Relaxed structures from a DFT study of the aqueous cleavage of the Ge-O bond of GeF3-OSiH3 (a cluster model of SiGe's oxide) by HCl; 3 further explicit waters, its parts already together

They can include metastable forms and fragments. Learned potentials proposed many of the starting structures.

The reactants' complex (1 Cl, 3 F, 1 Ge, 10 H, 4 O and 1 Si atoms, singlet), relaxed in B3LYP-D4 in a continuum of water:
20
pbc="F F F"
F 2.162 -1.224 1.099
Ge 0.563 -1.216 1.771
F 0.463 0.228 2.723
F 0.511 -2.526 2.897
O -0.591 -1.288 0.516
Si -2.184 -1.676 0.16
Cl -1.898 1.835 -0.961
O 0.691 2.377 0.604
O 0.277 0.205 -2.4
O 2.121 0.922 -0.855
H -2.404 -3.082 0.572
H -3.095 -0.786 0.906
H -2.329 -1.535 -1.299
H 0.389 0.535 -3.306
H -0.2 2.242 0.178
H 0.606 2.007 1.499
H -0.492 0.714 -2.022
H 1.402 0.581 -1.546
H 2.432 0.149 -0.346
H 1.578 1.537 -0.189

The products' complex (1 Cl, 3 F, 1 Ge, 10 H, 4 O and 1 Si atoms, singlet), relaxed in B3LYP-D4 in a continuum of water:
20
pbc="F F F"
F -0.701 -1.162 -3.25
Ge -0.675 -1.358 -1.46
F 0.796 -0.328 -1.292
F -2.297 -2.15 -1.448
O 0.664 0.443 1.651
Si 2.329 0.348 1.554
Cl 0.457 -3.296 -1.48
O -1.681 0.357 -1.305
O -0.793 -1.385 0.545
O -0.644 2.28 0.178
H 2.917 0.741 2.857
H 2.676 -1.06 1.263
H 2.829 1.251 0.492
H -0.083 2.891 -0.329
H -2.607 0.241 -1.028
H -1.286 1.096 -0.742
H -0.195 -0.71 1.016
H -0.626 -2.255 0.95
H -1.304 2.84 0.621
H 0.223 1.214 1.206

An intermediate (1 Cl, 3 F, 1 Ge, 10 H, 4 O and 1 Si atoms, singlet), relaxed in B3LYP-D4 in a continuum of water:
20
pbc="F F F"
F 0.349 -2.726 -0.326
Ge -0.445 -1.253 -1.055
F -1.963 -2.221 -1.322
F -1.304 0.267 -1.553
O 1.017 -0.214 -0.478
Si 2.471 -0.794 0.093
Cl 0.372 -1.649 -3.122
O -1.64 1.685 1.379
O -1.212 -0.934 0.822
O 0.49 2.156 -0.011
H 3.335 0.402 0.246
H 2.319 -1.45 1.412
H 3.089 -1.73 -0.871
H 0.732 1.142 -0.27
H -2.479 2.043 1.041
H -1.607 1.933 2.319
H -2.041 -1.425 0.952
H -1.412 0.018 1.039
H -0.368 2.097 0.533
H 0.297 2.653 -0.826

An intermediate (1 Cl, 3 F, 1 Ge, 10 H, 4 O and 1 Si atoms, singlet), relaxed in B3LYP-D4 in a continuum of water:
20
pbc="F F F"
F 0.278 -2.646 -0.295
Ge -0.584 -1.256 -1.083
F -2.046 -2.255 -1.425
F -1.403 0.281 -1.541
O 0.966 -0.177 -0.501
Si 2.464 -0.765 0.037
Cl 0.328 -1.6 -3.103
O -1.768 1.606 1.387
O -1.359 -0.921 0.738
O 0.517 2.217 0.01
H 3.323 0.436 0.124
H 2.316 -1.388 1.368
H 2.982 -1.721 -0.957
H 0.765 0.854 -0.337
H -2.614 1.942 1.047
H -1.782 1.789 2.341
H -1.511 0.04 1.003
H -0.873 -1.352 1.461
H -0.337 2.168 0.506
H 0.337 2.749 -0.781

An intermediate (1 Cl, 3 F, 1 Ge, 10 H, 4 O and 1 Si atoms, singlet), relaxed in B3LYP-D4 in a continuum of water:
20
pbc="F F F"
F 2.289 0.667 -1.698
Ge 1.73 0.499 0.03
F 1.972 -1.265 -0.118
F 1.2 0.2 1.759
O 0.101 1.131 -0.393
Si -0.306 2.142 -1.668
Cl 3.318 1.822 0.723
O -1.092 -0.868 2.764
O -0.405 -2.692 -0.666
O -1.703 -0.723 0.302
H -1.649 2.666 -1.334
H 0.671 3.249 -1.764
H -0.364 1.389 -2.94
H -1.113 0.043 0.04
H -0.215 -0.454 2.612
H -1.57 -0.261 3.351
H -0.548 -2.836 -1.615
H 0.508 -2.352 -0.589
H -1.247 -1.552 -0.119
H -1.575 -0.808 1.325

An intermediate (1 Cl, 3 F, 1 Ge, 10 H, 4 O and 1 Si atoms, singlet), relaxed in B3LYP-D4 in a continuum of water:
20
pbc="F F F"
F 0.489 1.254 1.11
Ge 1.17 -0.451 1.209
F 0.066 -0.766 2.62
F 1.641 -2.208 1.172
O -0.556 -1.023 0.184
Si -2.105 -1.288 0.842
Cl 2.921 0.176 2.465
O 0.647 0.818 -2.329
O 1.942 -0.181 -0.464
O -1.124 1.949 -0.928
H -2.067 -2.482 1.707
H -2.519 -0.081 1.579
H -2.972 -1.518 -0.334
H 1.238 0.382 -1.55
H 1.199 1.455 -2.815
H -1.199 2.911 -1.029
H 2.431 -0.973 -0.743
H -0.656 1.804 -0.075
H -0.109 1.348 -1.844
H -0.438 -1.128 -0.776

An intermediate (1 Cl, 3 F, 1 Ge, 10 H, 4 O and 1 Si atoms, singlet), relaxed in B3LYP-D4 in a continuum of water:
20
pbc="F F F"
F -2.46 -2.103 -0.25
Ge -1.073 -1.298 0.567
F -2.031 -1.047 2.021
F -0.067 -2.723 0.335
O -0.987 0.022 -0.633
Si -2.063 0.335 -1.895
Cl 0.449 2.313 2.407
O 1.077 1.627 -0.41
O 0.431 -0.609 1.605
O 2.674 -0.358 0.165
H -1.563 1.594 -2.49
H -3.429 0.516 -1.362
H -2.021 -0.758 -2.888
H 0.914 2.011 0.525
H 1.836 0.965 -0.3
H 0.269 1.039 -0.574
H 0.353 0.336 1.952
H 1.311 -0.651 1.128
H 3.515 -0.202 0.627
H 2.866 -1.011 -0.529

An intermediate (1 Cl, 3 F, 1 Ge, 10 H, 4 O and 1 Si atoms, singlet), relaxed in B3LYP-D4 in a continuum of water:
20
pbc="F F F"
F 1.235 2.267 0.619
Ge 0.622 0.887 -0.347
F 2.256 0.143 -0.508
F -1.03 1.568 -0.482
O 0.171 -0.197 1.073
Si 1.209 -1.1 2.021
Cl -2.702 -1.606 -1.557
O 0.046 -0.42 -1.724
O 1.135 2.002 -1.977
O -2.277 -0.748 1.213
H 1.749 -2.252 1.263
H 0.389 -1.59 3.152
H 2.317 -0.257 2.521
H -1.264 -0.472 1.196
H -0.892 -0.804 -1.661
H 0.66 -1.167 -1.838
H 0.645 1.789 -2.793
H 1.052 2.964 -1.844
H -2.51 -1.048 0.255
H -2.81 0.044 1.417

A reactant or product on its own (1 Cl, 3 F and 1 Ge atoms, singlet), relaxed in B3LYP-D4 in a continuum of water:
5
pbc="F F F"
F 0.158 1.167 -1.282
Ge -0.027 0.008 -0.014
F -0.805 -1.369 -0.708
F -1.134 0.688 1.125
Cl 1.809 -0.493 0.879
